Relaxed structures from a DFT study of F on O's site in amorphous In-Zn oxide (In:Zn = 1:3)

They can include metastable forms and reference structures, such as a clean host or a free molecule. Learned potentials proposed many of the starting structures, and made any amorphous part.

A periodic cell (FIn18O80Zn54, charge +1), relaxed in r2SCAN:
153
Lattice="12.4215 0 0 0 12.4215 0 0 0 12.4215" pbc="T T T"
In 9.244 0.986 0.014
O 5.901 5.437 0.042
Zn 7.356 4.157 0.136
O 3.239 7.158 0.145
Zn 4.846 11.222 0.211
O 10.463 6.57 0.301
Zn 1.306 6.884 0.268
O 5.993 0.495 0.533
O 1.652 4.708 0.518
In 3.836 4.977 0.528
Zn 0.792 2.498 0.58
Zn 10.533 4.556 0.583
O 0.975 10.273 0.607
O 10.044 11.522 0.679
O 12.362 0.623 0.767
O 5.396 9.242 0.885
In 4.243 1.578 0.963
F 7.524 10.859 1.113
In 1.8 12.117 1.426
O 2.292 1.783 1.634
O 11.723 3.379 1.621
O 4.871 3.455 1.626
O 8.768 4.303 1.602
O 7.769 7.143 1.597
Zn 11.123 7.511 1.82
In 3.966 8.147 1.896
O 3.883 11.833 1.902
O 8.764 1.216 2.029
Zn 6.239 5.96 1.985
O 0.555 6.898 2.004
Zn 7.095 0.217 2.127
In 7.171 9.056 2.13
Zn 11.495 1.321 2.348
Zn 0.694 9.458 2.378
In 0.643 4.851 2.46
O 4.379 6.193 2.466
Zn 10.032 10.855 2.486
O 11.227 9.281 2.587
Zn 8.806 5.861 2.813
Zn 8.492 2.913 2.939
O 2.423 8.721 3.107
O 1.262 11.247 3.325
Zn 5.002 3.058 3.441
O 8.646 9.75 3.414
O 2.362 4.256 3.486
O 10.342 6.684 3.468
Zn 2.136 2.278 3.566
O 10.787 12.306 3.576
O 5.869 8.602 3.725
Zn 4.444 12.31 3.676
O 6.433 12.043 3.832
O 0.318 1.727 3.894
O 7.131 5.737 3.859
O 6.85 2.497 3.959
O 3.854 1.626 4.169
Zn 3.798 5.526 4.17
Zn 2.664 10.323 4.253
In 10.106 8.622 4.445
Zn 9.396 0.665 4.514
O 12.308 4.671 4.482
Zn 0.156 12.291 4.525
O 9.588 2.683 4.626
Zn 1.643 7.76 4.665
Zn 11.553 2.922 4.823
Zn 6.102 10.311 4.76
Zn 6.765 4.214 4.965
O 4.813 4.187 5.095
Zn 11.385 6.231 5.104
In 7.019 7.476 5.131
O 12.194 8.07 5.086
O 4.262 10.967 5.105
Zn 6.622 0.994 5.257
Zn 1.651 4.532 5.365
O 2.579 6.34 5.586
O 9.021 7.183 5.835
O 2.112 9.307 5.947
Zn 3.976 2.591 5.955
O 10.361 9.945 6.04
O 8.359 0.395 6.096
O 7.151 9.507 6.198
O 2.16 2.997 6.297
In 0.02 9.708 6.409
O 0.351 11.792 6.362
O 5.586 6.892 6.609
O 5.39 1.481 6.76
O 11.247 2.455 6.761
In 9.172 2.806 6.765
O 7.34 3.848 6.756
Zn 3.523 10.402 6.786
Zn 3.645 7.463 6.949
O 11.706 5.927 7.019
In 8.745 10.83 6.954
Zn 11.602 0.613 7.317
Zn 6.42 5.421 7.58
Zn 1.069 6.041 7.735
In 9.617 6.477 7.739
Zn 11.638 4.064 7.849
O 4.506 9.109 7.887
Zn 1.685 2.546 8.075
In 6.465 8.461 8.071
O 10.254 11.852 8.238
Zn 4.367 0.604 8.283
In 6.535 2.448 8.275
O 9.771 4.412 8.264
O 3.187 11.529 8.352
O 7.62 6.738 8.502
O 2.411 7.115 8.47
O 0.343 9.782 8.467
Zn 1.262 11.701 8.529
O 0.546 1.094 8.635
O 8.555 2.106 8.692
O 0.908 4.309 8.703
O 7.864 9.98 8.807
O 3.385 2.149 8.969
O 5.89 4.288 9.134
O 10.41 7.489 9.34
O 6.026 0.706 9.413
Zn 11.305 10.669 9.447
Zn 9.326 0.52 9.517
Zn 1.018 8.316 9.488
Zn 4.009 10.121 9.524
Zn 4.227 3.655 9.94
Zn 9.164 8.814 9.905
Zn 6.859 11.374 9.884
O 5.493 7.466 10.111
In 9.411 3.585 10.229
Zn 6.645 5.869 10.333
In 3.441 7.122 10.414
O 2.6 9.122 10.419
Zn 12.32 1.168 10.53
O 0.319 11.632 10.539
Zn 2.901 1.361 10.738
O 3.208 5.05 10.745
O 10.442 1.651 10.789
In 1.036 4.538 10.805
Zn 11.108 6.534 10.841
O 0.693 6.819 10.819
O 5.399 10.499 10.808
O 10.525 9.856 10.949
O 8.3 12.108 10.963
O 1.266 2.441 11.123
O 11.216 4.506 11.078
O 8.337 5.29 11.104
Zn 6.305 1.467 11.249
Zn 1.885 10.649 11.321
O 4.52 2.384 11.444
Zn 6.058 8.747 11.489
O 7.929 2.552 11.621
O 8.01 8.675 11.554
O 3.021 12.182 11.828
Zn 8.904 10.439 11.931
Zn 8.592 6.924 12.249
Zn 11.737 11.103 12.279

A periodic cell (FIn18O80Zn54, charge +1), relaxed in HSE06:
153
Lattice="12.4215 0 0 0 12.4215 0 0 0 12.4215" pbc="T T T"
O 5.899 5.409 0.047
Zn 7.386 4.154 0.145
O 3.229 7.146 0.135
Zn 4.842 11.228 0.207
O 10.465 6.58 0.305
Zn 1.302 6.853 0.258
O 5.986 0.499 0.532
O 1.661 4.703 0.511
In 3.836 4.969 0.523
Zn 0.782 2.489 0.579
Zn 10.534 4.566 0.586
O 0.974 10.288 0.604
O 10.04 11.53 0.674
O 12.364 0.621 0.777
O 5.382 9.228 0.904
In 4.24 1.574 0.956
F 7.514 10.84 1.12
In 1.806 12.122 1.41
O 2.293 1.776 1.618
O 4.833 3.446 1.628
O 11.733 3.395 1.622
O 8.773 4.306 1.62
O 7.755 7.147 1.595
Zn 11.134 7.505 1.841
In 3.931 8.139 1.865
O 3.879 11.854 1.895
O 8.76 1.226 1.986
Zn 6.233 5.968 1.989
O 0.552 6.869 1.992
Zn 7.103 0.213 2.119
In 7.161 9.046 2.143
Zn 11.5 1.307 2.356
O 4.374 6.207 2.446
Zn 0.696 9.491 2.377
In 0.645 4.844 2.458
Zn 10.038 10.854 2.482
O 11.238 9.284 2.599
Zn 8.798 5.876 2.813
Zn 8.508 2.893 2.943
O 2.421 8.72 3.095
O 1.277 11.269 3.309
Zn 5.013 3.037 3.437
O 8.656 9.73 3.397
Zn 2.14 2.278 3.543
O 2.353 4.258 3.477
O 10.329 6.701 3.482
O 10.777 12.308 3.586
Zn 4.45 12.305 3.675
O 5.905 8.592 3.75
O 6.433 12.044 3.827
O 0.317 1.735 3.897
O 7.134 5.745 3.868
O 6.86 2.498 3.963
Zn 3.797 5.527 4.147
O 3.85 1.62 4.165
Zn 2.663 10.324 4.241
In 10.108 8.628 4.444
O 12.307 4.681 4.481
Zn 0.166 12.295 4.514
Zn 9.418 0.656 4.572
O 9.589 2.671 4.651
Zn 1.648 7.785 4.691
Zn 11.562 2.931 4.835
Zn 6.111 10.307 4.762
Zn 6.755 4.214 4.964
O 4.811 4.188 5.066
Zn 11.394 6.242 5.11
In 7.037 7.471 5.142
O 12.189 8.079 5.098
O 4.266 10.954 5.095
Zn 6.63 0.99 5.259
Zn 1.659 4.543 5.349
O 2.601 6.353 5.571
O 9.027 7.182 5.849
Zn 3.975 2.602 5.938
O 2.075 9.354 5.928
O 10.348 9.933 6.045
O 8.34 0.343 6.103
O 7.159 9.498 6.206
O 2.171 3.031 6.312
In -0.001 9.72 6.407
O 0.319 11.796 6.355
O 5.62 6.872 6.615
O 5.394 1.5 6.761
O 11.235 2.472 6.775
In 9.181 2.862 6.777
O 7.345 3.857 6.755
Zn 3.531 10.369 6.775
O 11.71 5.933 7.033
Zn 3.686 7.395 6.966
In 8.743 10.814 6.961
Zn 11.587 0.62 7.327
Zn 6.462 5.425 7.619
In 9.621 6.495 7.748
Zn 1.062 6.031 7.78
Zn 11.631 4.079 7.859
O 4.518 9.08 7.878
Zn 1.692 2.552 8.079
In 6.478 8.464 8.057
O 10.241 11.854 8.24
Zn 4.373 0.609 8.282
In 6.543 2.447 8.264
O 9.763 4.435 8.276
O 3.204 11.517 8.334
O 7.632 6.767 8.513
O 2.424 7.104 8.475
O 0.343 9.784 8.453
Zn 1.275 11.701 8.483
O 0.553 1.086 8.62
O 8.556 2.129 8.673
O 0.897 4.302 8.726
O 7.854 9.982 8.8
O 3.383 2.139 8.976
O 5.897 4.268 9.139
O 10.404 7.488 9.346
O 6.037 0.717 9.403
Zn 11.311 10.675 9.443
Zn 9.311 0.537 9.505
Zn 1.037 8.327 9.481
Zn 4.01 10.1 9.509
Zn 4.228 3.644 9.943
Zn 9.153 8.81 9.913
Zn 6.85 11.373 9.886
O 5.475 7.45 10.136
In 9.405 3.594 10.233
Zn 6.611 5.85 10.383
In 3.434 7.111 10.418
O 2.603 9.116 10.423
Zn 12.314 1.168 10.506
O 0.314 11.635 10.532
Zn 2.89 1.367 10.748
O 3.208 5.045 10.745
O 10.433 1.656 10.78
In 1.038 4.53 10.815
Zn 11.113 6.529 10.844
O 0.694 6.802 10.804
O 5.393 10.493 10.803
O 10.513 9.867 10.935
O 8.293 12.114 10.955
O 1.25 2.441 11.122
O 11.208 4.5 11.078
O 8.335 5.292 11.11
Zn 6.302 1.47 11.248
Zn 1.874 10.652 11.315
O 4.513 2.375 11.449
Zn 6.053 8.749 11.496
O 7.936 2.554 11.604
O 8.005 8.678 11.558
O 3.017 12.176 11.825
Zn 8.904 10.446 11.926
Zn 8.599 6.933 12.257
Zn 11.733 11.115 12.271
In 9.238 0.982 12.412
